Relaxed structures from a DFT study of these cases:
- an O vacancy with added H near the interface of amorphous HfO2 on amorphous InGa3Zn2O8
- an O vacancy near the interface of amorphous HfO2 on amorphous InGa3Zn2O8

They can include metastable forms and reference structures, such as a clean host or a free molecule. Learned potentials proposed many of the starting structures, and made any amorphous part.

A periodic cell (Ga30HHf40In10O159Zn20, charge +3), relaxed in r2SCAN:
260
Lattice="11 0 0 0 11 0 0 0 25.96" pbc="T T T"
Ga 0.908 4.86 0.188
O 0.654 1.336 0.322
Ga 1.859 9.348 0.515
O 4.546 5.752 0.715
O 4.358 10.984 0.651
O 0.634 7.999 0.796
Zn 4.787 1.898 0.932
O 10.311 5.828 0.944
O 3.501 8.465 0.904
In 9.752 2.44 1.054
O 7.707 9.957 1.338
O 1.874 5.502 1.688
O 7.216 5.867 1.675
Zn 7.302 0.841 1.773
Zn 7.105 7.96 1.764
In 9.805 9.825 1.817
O 1.048 10.355 1.883
Zn 5.726 4.589 1.994
Ga 1.423 1.297 2.075
O 3.176 2.04 2.13
O 6.199 2.618 2.139
Ga 4.574 9.765 2.087
Ga 0.545 6.762 2.28
O 9.076 7.778 2.289
O 0.616 3.034 2.359
In 3.51 6.78 2.432
O 9.347 0.865 2.459
O 8.912 3.716 2.522
Ga 8.93 5.598 2.481
Zn 2.665 3.849 2.679
O 5.296 8.062 2.86
O 5.826 0.043 3.058
O 1.738 7.836 3.196
O 4.306 4.889 3.359
O 3.373 10.189 3.42
Zn 4.099 1.038 3.616
Zn 7.51 2.98 3.563
O 10.594 5.78 3.559
Ga 1.549 9.667 3.66
Ga 0.216 4.06 3.877
O 1.19 0.734 4.005
O 10.352 9.608 3.981
O 8.134 6.044 4.238
In 9.065 7.926 4.429
In 10.087 0.781 4.459
O 1.946 4.345 4.553
Ga 6.733 10.586 4.575
Ga 5.515 7.752 4.722
O 3.615 6.938 4.826
O 7.112 8.815 4.775
O 10.293 2.914 4.994
O 8.069 0.81 5.066
Ga 3.578 5.048 5.117
O 3.719 1.968 5.222
O 6.673 3.526 5.158
Ga 7.316 5.171 5.587
O 1.768 9.435 5.561
O 5.902 6.308 5.828
In 1.996 1.015 5.938
O 5.89 0.211 6.122
Zn 5.22 2.609 6.091
Ga 2.863 8.077 6.061
O 9.912 7.748 6.322
O 4.648 8.691 6.413
O 10.785 0.227 6.478
Zn 0.062 9.261 6.471
Ga 10.592 3.163 6.769
Ga 7.539 0.992 6.875
O 3.688 4.635 6.969
O 0.016 4.909 7.177
O 8.289 5.114 7.197
O 1.193 2.415 7.29
Ga 9.752 6.267 7.344
Ga 4.786 10.333 7.282
O 3.078 0.007 7.461
Zn 1.854 5.277 7.486
O 2.111 7.296 7.549
Zn 5.702 7.281 7.458
O 9.18 2.186 7.562
O 6.403 2.301 7.622
O 8.288 10.637 7.995
Ga 10.003 0.434 8.17
O 7.257 7.733 8.451
O 0.395 9.732 8.529
In 7.841 3.55 8.6
Ga 4.332 4.668 8.898
O 4.609 6.614 8.943
Ga 2.172 10.281 8.903
O 5.68 10.556 8.883
Zn 1.964 2.472 8.97
O 10.19 6.791 9.071
Ga 7.468 9.401 9.197
Zn 5.541 1.599 9.31
O 3.931 2.848 9.278
Ga 2.817 7.327 9.32
O 2.497 5.427 9.529
O 3.472 9.105 9.494
O 6.21 4.629 9.633
Ga 10.73 8.481 9.737
O 2.034 0.686 10.034
O 9.998 0.785 9.956
O 7.322 2.085 10.187
In 6.39 6.772 10.222
O 9.058 3.975 10.357
Ga 9.692 5.698 10.464
O 1.315 7.928 10.544
O 9.11 9.047 10.474
Ga 4.829 9.846 10.649
O 1.324 3.128 10.706
O 6.451 8.928 10.741
O 4.857 0.805 11.099
Ga 8.518 0.994 11.11
Zn 0.519 0.4 11.237
O 8.23 6.444 11.241
Zn 7.163 3.744 11.318
Ga 1.967 4.92 11.268
In 3.169 2.092 11.392
O 0.129 5.301 11.53
H 5.701 0.828 11.652
O 3.566 4.1 11.794
In 10.501 3.221 11.934
O 5.247 6.641 11.966
Ga 8.792 8.024 12.062
O 0.19 9.791 12.216
O 7.166 0.527 12.318
O 9.882 1.3 12.422
Ga 1.095 8.146 12.449
O 4.309 9.44 12.375
Ga 4.856 5.036 12.641
O 2.146 0.975 12.831
O 2.099 6.403 12.771
O 6.241 3.814 12.941
O 10.393 7.38 12.948
Zn 5.726 8.251 13.075
O 1.061 3.586 13.409
O 7.666 8.154 13.466
Zn 3.099 10.302 13.508
O 9.53 4.361 13.551
Zn 10.072 10.514 13.55
Hf 0.204 5.56 13.727
O 1.963 8.629 14.119
Hf 6.918 0.845 14.246
Hf 1.315 1.876 14.482
O 4.385 5.197 14.456
Zn 8.309 6.83 14.732
Hf 3.155 6.936 14.67
O 8.554 10.756 14.749
O 5.199 1.927 14.886
O 4.914 7.939 14.887
O 0.244 0.01 15.149
Hf 5.822 3.888 15.09
O 10.48 2.376 15.248
O 1.583 5.754 15.247
O 7.856 2.345 15.284
O 5.853 10.511 15.282
O 2.859 10.927 15.345
O 7.352 5.162 15.359
O 10.057 5.93 15.47
Hf 9.19 4.013 15.63
O 2.446 2.703 15.784
Hf 9.52 0.877 16.119
Hf 1.375 9.535 16.158
Hf 4.464 0.677 16.391
O 7.779 7.681 16.388
Hf 6.05 8.783 16.435
O 2.559 7.753 16.546
O 10.853 8.15 16.698
O 5.528 4.026 17.041
O 0.073 4.069 17.018
Hf 0.657 6.268 17.002
O 8.482 4.436 17.52
O 4.647 9.843 17.541
O 10.005 10.441 17.503
Hf 1.898 3.208 17.596
O 5.329 7.258 17.598
O 6.003 1.217 17.66
Hf 6.86 5.751 17.761
Hf 9.044 8.54 17.825
O 9.366 1.918 17.864
O 7.351 9.729 17.927
O 2.088 10.16 17.852
O 3.531 1.905 17.985
O 2.251 5.159 17.975
Hf 3.545 8.165 18.406
O 0.953 1.679 18.521
Hf 5.375 2.913 18.805
Hf 9.976 3.725 18.807
O 10.71 5.838 18.828
O 8.162 6.913 18.8
O 1.589 7.665 19.017
Hf 10.187 0.529 19.212
Hf 6.569 0.105 19.347
Hf 2.728 0.469 19.391
O 6.054 4.903 19.373
O 10.075 8.492 19.577
O 3.773 6.591 19.729
O 7.01 2.202 19.815
Hf 1.76 5.774 19.931
O 4.729 0.975 20.024
O 0.884 3.881 20.009
O 3.387 9.524 20.031
O 8.806 4.577 20.157
O 0.818 10.813 20.218
O 8.477 10.898 20.16
O 9.905 2.2 20.435
O 4.237 3.485 20.393
Hf 9.435 6.519 20.439
Hf 0.865 8.823 20.601
O 6.23 9.817 20.962
O 2.411 1.67 21.08
Hf 4.747 5.379 21.139
O 0.383 6.799 21.28
Hf 7.693 3.327 21.359
O 8.12 7.736 21.374
Hf 0.614 2.403 21.482
O 2.638 5.581 21.738
Hf 4.421 9.072 21.845
Hf 8.172 9.678 21.859
Hf 4.27 2.049 21.988
O 6.638 4.938 21.955
O 5.342 7.219 22.009
O 10.325 9.501 21.981
O 2.325 8.442 22.082
O 9.111 5.633 22.396
O 6.278 2.174 22.493
O 4.239 10.991 22.497
O 4.272 4.007 22.866
Hf 7.262 6.698 22.937
O 8.743 2.832 22.996
O 0.507 3.565 23.058
Hf 1.673 6.778 23.086
O 0.481 0.992 23.163
O 7.275 8.732 23.521
O 8.744 10.802 23.533
Hf 10.744 10.21 23.789
Hf 9.662 4.447 23.918
O 3.211 1.748 24.004
O 0.374 8.236 23.97
O 4.313 8.946 23.99
Hf 7.147 2.202 24.417
O 3.15 6.383 24.384
O 0.351 5.816 24.508
O 5.837 5.979 24.452
Hf 3.966 10.887 24.535
O 6.101 0.323 24.65
Hf 1.3 2.222 24.621
O 8.573 6.5 24.677
Hf 4.176 4.497 24.756
O 1.948 10.308 24.922
O 8.076 3.908 25.128
Hf 7.536 9.996 25.173
Hf 4.679 7.481 25.337
O 5.456 3.022 25.384
O 2.364 3.852 25.445
Hf 10.24 7.383 25.403
O 10.722 3.506 25.5
O 9.662 9.432 25.541
Zn 7.236 5.496 25.782
O 8.212 1.254 25.907
O 6.335 8.395 25.946

A periodic cell (Ga30HHf40In10O159Zn20, charge +2, net moment 1 μB), relaxed in r2SCAN:
260
Lattice="11 0 0 0 11 0 0 0 25.96" pbc="T T T"
Ga 0.823 4.864 0.188
O 0.592 1.321 0.322
Ga 1.798 9.346 0.514
O 4.254 0.008 0.648
O 4.494 5.761 0.696
O 0.572 8.002 0.769
O 10.226 5.825 0.949
O 3.45 8.48 0.899
Zn 4.734 1.903 0.98
In 9.661 2.48 1.06
O 7.634 9.994 1.329
Zn 7.244 0.889 1.723
O 1.802 5.537 1.654
O 7.151 5.886 1.686
Zn 7.05 7.994 1.774
In 9.742 9.853 1.789
O 0.998 10.358 1.88
Zn 5.695 4.591 2.028
Ga 1.353 1.3 2.067
O 6.178 2.643 2.138
Ga 4.493 9.802 2.093
O 3.111 2.036 2.162
O 0.521 3.044 2.298
Ga 0.466 6.781 2.262
O 9.026 7.808 2.266
O 9.308 0.881 2.415
In 3.451 6.82 2.405
Ga 8.844 5.612 2.515
O 8.845 3.729 2.586
Zn 2.568 3.867 2.566
O 5.248 8.107 2.851
O 5.725 0.096 2.988
O 1.661 7.856 3.165
O 4.201 4.911 3.267
O 3.303 10.196 3.448
O 10.527 5.811 3.555
Zn 4.009 1.06 3.69
Zn 7.445 2.929 3.661
Ga 1.467 9.68 3.662
Ga 0.096 4.063 3.812
O 10.273 9.669 3.947
O 1.119 0.775 3.993
O 8.082 6.099 4.262
In 10.026 0.818 4.431
O 1.844 4.269 4.436
In 9.032 7.974 4.417
Ga 6.73 10.678 4.445
Ga 5.493 7.857 4.716
O 7.108 8.92 4.689
O 3.552 6.967 4.76
O 7.96 1.081 4.85
O 10.222 2.951 4.994
Ga 3.404 5.099 4.966
O 6.512 3.657 5.157
O 3.718 1.821 5.394
O 1.633 9.393 5.536
Ga 7.257 5.245 5.637
In 1.829 1.162 5.946
O 5.918 6.476 5.86
O 5.918 0.261 5.991
Ga 2.783 8.087 6.002
Zn 4.903 3.084 6.24
O 9.802 7.859 6.346
O 4.561 8.768 6.302
O 10.711 0.289 6.49
Zn 0.009 9.326 6.575
Ga 7.416 1.3 6.666
O 3.663 4.64 6.728
Ga 10.462 3.347 6.756
Ga 4.564 10.532 6.918
O 0.044 5.06 7.086
O 8.269 5.152 7.237
O 1.034 2.539 7.298
Ga 9.722 6.332 7.309
O 2.882 0.006 7.407
O 9.07 2.309 7.519
Zn 1.927 5.275 7.503
Zn 5.376 7.217 7.496
O 6.297 2.484 7.556
O 2.218 7.323 7.579
O 8.177 10.831 7.726
Ga 9.859 0.629 8.127
O 6.976 7.871 8.464
O 0.43 9.707 8.569
Ga 7.082 9.661 8.618
O 5.428 10.615 8.576
In 7.746 3.568 8.785
Ga 2.2 10.274 8.949
Zn 1.813 2.542 8.956
O 10.104 6.902 9.046
Zn 5.414 1.642 9.092
O 3.806 2.856 9.123
O 4.564 6.617 9.138
Ga 4.257 4.658 9.443
Ga 2.812 7.351 9.387
O 2.392 5.423 9.537
O 6.161 4.645 9.705
Ga 10.773 8.483 9.777
O 3.492 9.185 9.764
O 1.92 0.727 10.005
O 9.825 0.732 10.002
O 7.268 1.854 10.05
O 9.358 3.941 10.084
In 6.556 6.686 10.172
Ga 9.775 5.683 10.386
O 1.339 7.823 10.547
O 6.933 9.873 10.494
Ga 4.975 10.153 10.525
O 1.353 3.147 10.743
Ga 8.143 0.323 10.783
O 4.919 0.98 10.968
O 9.611 9.224 11.016
Zn 0.391 0.242 11.121
In 3.177 2.063 11.239
O 8.38 6.54 11.212
O 3.795 4.258 11.402
Ga 1.953 4.896 11.37
O 0.1 5.317 11.594
Zn 6.416 2.294 11.736
In 10.393 3.148 11.777
O 5.445 6.757 11.942
Ga 9.018 7.97 12.225
Ga 1.288 8.051 12.444
O 4.767 9.658 12.449
O 1.025 9.906 12.408
O 7.56 0.782 12.517
Ga 5.031 5.075 12.484
O 10.896 1.362 12.743
O 2.223 6.365 12.772
H 5.237 10.429 12.805
O 6.205 3.729 12.894
O 2.866 1.085 13.027
O 10.611 7.437 13.114
O 1.482 3.806 13.245
Zn 5.9 8.087 13.289
Zn 2.974 10.208 13.514
O 7.808 8.099 13.553
Zn 10.574 10.454 13.585
O 9.843 4.101 13.658
Hf 0.295 5.527 13.766
Hf 1.477 2.04 14.087
O 2.167 8.467 14.197
O 4.459 5.197 14.289
Hf 7.335 0.693 14.477
Hf 3.259 6.838 14.783
Zn 8.397 6.769 14.838
O 9.039 10.639 14.78
O 5.637 1.94 14.86
Hf 5.866 3.951 15.031
O 5.014 7.856 14.982
O 7.532 4.974 15.175
O 0.677 10.975 15.194
O 1.67 5.626 15.332
O 6.055 10.459 15.349
O 8.42 2.109 15.41
O 10.12 5.911 15.464
O 3.317 10.46 15.477
O 2.871 2.349 15.567
O 0.147 2.44 15.619
Hf 9.344 3.958 15.754
Hf 9.996 0.849 16.165
Hf 4.452 0.932 16.197
Hf 1.603 9.44 16.198
O 7.777 7.584 16.452
Hf 6.103 8.787 16.588
O 2.688 7.605 16.661
O 10.966 8.103 16.704
O 5.567 4.032 17.004
O 10.998 4.192 17.116
Hf 0.739 6.24 17.093
Hf 1.795 3.045 17.192
O 8.463 4.405 17.543
O 10.144 10.392 17.547
O 5.903 1.198 17.608
O 5.361 7.16 17.652
Hf 9.148 8.49 17.805
O 9.492 1.887 17.886
O 3.496 1.952 17.929
Hf 6.872 5.721 17.904
O 7.509 9.725 17.87
O 2.224 10.097 17.898
O 2.218 4.878 18.03
O 4.926 9.711 18.011
O 1.015 1.721 18.445
Hf 3.62 8.091 18.524
Hf 5.293 2.889 18.791
O 8.194 6.915 18.848
Hf 9.992 3.714 18.904
O 10.715 5.838 18.892
O 1.612 7.556 19.011
Hf 6.392 10.97 19.246
Hf 10.05 0.457 19.283
Hf 2.667 0.523 19.356
O 6.048 4.832 19.448
O 10.115 8.49 19.574
O 6.912 2.136 19.774
O 3.771 6.492 19.762
O 4.623 0.949 20
Hf 1.745 5.661 19.959
O 3.202 9.466 20.141
O 8.339 10.838 20.129
O 0.688 3.912 20.24
O 8.762 4.569 20.198
O 0.765 10.831 20.176
O 4.208 3.46 20.431
O 9.828 2.136 20.465
Hf 9.451 6.526 20.491
Hf 0.941 8.82 20.58
O 6.128 9.774 20.954
O 2.333 1.681 21.098
Hf 4.706 5.332 21.232
Hf 7.59 3.279 21.31
O 0.396 6.817 21.284
O 8.081 7.735 21.372
Hf 0.523 2.343 21.547
O 2.597 5.557 21.781
Hf 8.092 9.671 21.844
Hf 4.352 9.068 21.893
O 10.282 9.534 21.939
Hf 4.189 2.036 22.006
O 6.617 4.915 22.002
O 5.285 7.202 22.028
O 2.265 8.443 22.183
O 9.115 5.688 22.426
O 6.205 2.151 22.483
O 4.18 10.992 22.511
O 4.227 3.991 22.909
Hf 7.22 6.701 22.945
O 8.662 2.846 22.962
O 0.438 3.536 23.111
Hf 1.597 6.766 23.108
O 0.417 0.97 23.203
O 7.192 8.733 23.511
O 8.672 10.788 23.514
Hf 10.668 10.183 23.77
Hf 9.599 4.428 23.909
O 3.137 1.745 24.009
O 0.256 8.207 23.953
O 4.266 8.957 24.013
Hf 7.065 2.213 24.409
O 3.09 6.384 24.4
O 0.278 5.808 24.525
O 5.783 5.977 24.451
Hf 1.234 2.219 24.648
Hf 3.886 10.893 24.552
O 6.03 0.332 24.66
O 8.485 6.502 24.689
Hf 4.109 4.505 24.803
O 1.881 10.28 24.909
O 8.013 3.905 25.129
Hf 7.467 10.003 25.163
Hf 4.638 7.479 25.337
O 5.389 3.02 25.403
Hf 10.149 7.378 25.414
O 10.646 3.503 25.508
O 2.301 3.842 25.486
O 9.582 9.43 25.533
Zn 7.168 5.49 25.796
O 8.158 1.266 25.87
O 6.293 8.394 25.943

A periodic cell (Ga30HHf40In10O159Zn20, charge +3), relaxed in r2SCAN:
260
Lattice="11 0 0 0 11 0 0 0 25.96" pbc="T T T"
Ga 0.831 4.863 0.178
O 0.625 1.333 0.336
Ga 1.795 9.351 0.505
O 4.255 0.02 0.669
O 4.497 5.768 0.701
O 0.575 8.002 0.768
O 3.446 8.487 0.895
Zn 4.734 1.907 1.002
O 10.227 5.813 0.953
In 9.668 2.477 1.057
O 7.616 10.002 1.346
Zn 7.235 0.899 1.724
O 1.802 5.531 1.656
O 7.16 5.884 1.694
Zn 7.054 7.992 1.786
In 9.732 9.849 1.78
O 0.995 10.362 1.883
Zn 5.694 4.597 2.02
Ga 1.369 1.301 2.077
Ga 4.492 9.801 2.098
O 6.177 2.641 2.155
O 3.134 2.026 2.254
O 0.533 3.036 2.315
Ga 0.453 6.769 2.25
O 9.047 7.8 2.252
O 9.321 0.872 2.406
In 3.445 6.829 2.393
Ga 8.848 5.575 2.515
O 8.838 3.701 2.596
Zn 2.572 3.878 2.559
O 5.232 8.111 2.847
O 5.716 0.097 3.051
O 1.643 7.834 3.173
O 4.2 4.929 3.265
O 3.283 10.161 3.451
O 10.534 5.794 3.561
Ga 1.44 9.651 3.64
Zn 3.985 1.004 3.736
Zn 7.428 2.936 3.684
Ga 0.124 4.055 3.829
O 10.278 9.665 3.947
O 1.137 0.783 4.016
O 8.096 6.059 4.274
In 10.036 0.832 4.403
In 9.062 7.93 4.392
Ga 6.799 10.664 4.447
O 1.876 4.234 4.461
O 7.155 8.888 4.588
Ga 5.49 7.909 4.71
O 7.984 1.124 4.846
O 3.531 6.986 4.785
O 10.235 2.946 5.004
Ga 3.415 5.13 4.959
O 6.426 3.688 5.14
O 1.602 9.421 5.529
Ga 7.213 5.256 5.64
O 3.883 1.386 5.655
O 5.907 6.526 5.86
In 1.778 0.954 6
Ga 2.799 8.153 6.006
O 6.173 0.031 6.128
O 4.55 8.873 6.241
Zn 4.899 3.038 6.273
O 9.829 7.797 6.323
O 10.665 0.246 6.487
Zn 10.974 9.291 6.567
Ga 7.513 1.259 6.7
O 3.664 4.573 6.699
Ga 10.516 3.29 6.763
Ga 4.51 10.736 6.791
O 0.066 5.005 7.134
O 8.254 5.135 7.232
O 1.065 2.438 7.291
Ga 9.73 6.28 7.296
O 6.344 2.446 7.533
Zn 1.954 5.291 7.494
Zn 5.328 7.309 7.467
O 2.799 10.847 7.463
O 9.122 2.276 7.55
O 2.236 7.343 7.573
O 8.23 10.822 7.831
Ga 9.919 0.575 8.183
O 6.923 7.926 8.438
Ga 6.968 9.723 8.559
O 0.355 9.752 8.594
O 5.323 10.678 8.558
In 7.761 3.548 8.777
Zn 1.861 2.522 8.94
O 10.081 6.897 9.026
Ga 2.172 10.22 9.034
Zn 5.432 1.652 9.099
O 3.833 2.867 9.098
O 4.558 6.622 9.106
Ga 4.272 4.667 9.437
Ga 2.804 7.345 9.395
O 2.397 5.431 9.53
O 6.176 4.661 9.661
Ga 10.704 8.491 9.773
O 3.478 9.158 9.849
O 1.936 0.721 10.028
O 9.836 0.758 10.046
O 7.274 1.848 10.051
O 9.354 3.941 10.084
In 6.548 6.71 10.124
Ga 9.767 5.683 10.376
O 1.296 7.855 10.51
O 6.877 9.896 10.451
Ga 4.949 10.191 10.527
O 1.365 3.149 10.712
Ga 8.141 0.29 10.765
O 4.915 1.013 10.991
O 9.519 9.226 10.984
Zn 0.404 0.283 11.152
O 8.36 6.544 11.175
In 3.175 2.08 11.262
O 3.806 4.265 11.384
Ga 1.956 4.896 11.37
O 0.099 5.314 11.57
Zn 6.436 2.283 11.746
In 10.406 3.161 11.772
O 5.451 6.761 11.903
Ga 8.991 7.964 12.214
Ga 1.273 8.064 12.424
O 4.78 9.675 12.446
O 0.945 9.899 12.391
O 7.573 0.754 12.503
Ga 5.047 5.084 12.469
O 2.213 6.379 12.735
O 10.881 1.388 12.751
H 5.278 10.426 12.806
O 6.208 3.731 12.878
O 2.832 1.062 13.018
O 10.592 7.431 13.074
O 1.486 3.809 13.215
Zn 5.888 8.078 13.275
O 7.792 8.094 13.544
Zn 3.019 10.209 13.544
O 9.842 4.11 13.638
Zn 10.561 10.458 13.604
Hf 0.289 5.536 13.752
Hf 1.473 2.047 14.096
O 2.172 8.486 14.156
O 4.463 5.218 14.264
Hf 7.338 0.7 14.47
O 5.638 1.948 14.846
Zn 8.387 6.773 14.839
Hf 3.255 6.856 14.77
O 9.036 10.64 14.789
Hf 5.858 3.961 15.028
O 5.009 7.872 14.968
O 7.529 4.975 15.153
O 0.683 10.997 15.188
O 1.665 5.644 15.31
O 6.056 10.47 15.341
O 8.422 2.115 15.401
O 10.116 5.919 15.444
O 3.32 10.465 15.495
O 2.874 2.365 15.558
O 0.142 2.456 15.613
Hf 9.339 3.969 15.748
Hf 4.46 0.944 16.201
Hf 9.995 0.863 16.17
Hf 1.593 9.455 16.208
O 7.773 7.593 16.448
O 2.685 7.624 16.643
Hf 6.101 8.8 16.586
O 10.962 8.11 16.693
O 5.563 4.042 16.995
O 10.998 4.206 17.109
Hf 0.74 6.249 17.088
Hf 1.798 3.057 17.193
O 8.459 4.42 17.529
O 10.153 10.402 17.544
O 5.908 1.21 17.605
O 5.356 7.172 17.642
Hf 9.147 8.5 17.802
O 9.488 1.897 17.885
O 3.498 1.96 17.924
Hf 6.87 5.736 17.906
O 7.509 9.736 17.863
O 2.21 10.105 17.904
O 2.219 4.893 18.021
O 4.923 9.725 18.006
O 1.015 1.734 18.441
Hf 3.618 8.1 18.521
Hf 5.294 2.9 18.792
O 8.192 6.928 18.846
Hf 9.992 3.725 18.901
O 10.713 5.849 18.886
O 1.611 7.563 18.999
Hf 6.391 10.979 19.247
Hf 10.046 0.465 19.286
Hf 2.666 0.535 19.359
O 6.039 4.846 19.442
O 10.116 8.5 19.569
O 6.91 2.146 19.777
O 3.77 6.506 19.761
O 4.623 0.957 19.998
Hf 1.744 5.671 19.957
O 3.199 9.474 20.138
O 8.336 10.844 20.13
O 0.688 3.921 20.234
O 8.755 4.578 20.188
O 0.762 10.844 20.177
O 4.208 3.467 20.43
O 9.825 2.147 20.464
Hf 9.451 6.532 20.489
Hf 0.941 8.829 20.576
O 6.125 9.778 20.952
O 2.334 1.689 21.099
Hf 4.706 5.339 21.229
Hf 7.598 3.282 21.314
O 0.398 6.826 21.28
O 8.082 7.739 21.375
Hf 0.523 2.353 21.545
O 2.597 5.564 21.779
Hf 8.086 9.675 21.844
Hf 4.35 9.072 21.893
O 10.279 9.54 21.936
Hf 4.193 2.041 22.005
O 6.617 4.919 21.997
O 5.284 7.206 22.033
O 2.264 8.45 22.182
O 9.117 5.684 22.422
O 6.209 2.156 22.491
O 4.183 10.997 22.515
O 4.229 3.996 22.909
Hf 7.22 6.702 22.942
O 8.666 2.846 22.969
O 0.445 3.542 23.113
Hf 1.599 6.772 23.105
O 0.414 0.975 23.204
O 7.187 8.735 23.514
O 8.668 10.788 23.518
Hf 10.662 10.188 23.764
Hf 9.601 4.431 23.909
O 3.146 1.751 24.01
O 0.251 8.212 23.954
O 4.268 8.963 24.017
Hf 7.067 2.219 24.416
O 3.09 6.385 24.403
O 0.282 5.812 24.528
O 5.784 5.976 24.454
Hf 1.243 2.218 24.645
Hf 3.894 10.9 24.554
O 6.029 0.335 24.672
O 8.488 6.502 24.687
Hf 4.114 4.506 24.801
O 1.886 10.292 24.91
O 8.016 3.908 25.136
Hf 7.462 9.999 25.166
Hf 4.64 7.482 25.332
O 5.389 3.022 25.421
Hf 10.149 7.38 25.414
O 10.652 3.499 25.508
O 2.311 3.837 25.499
O 9.575 9.432 25.541
Zn 7.172 5.497 25.798
O 8.16 1.269 25.879
O 6.298 8.389 25.953
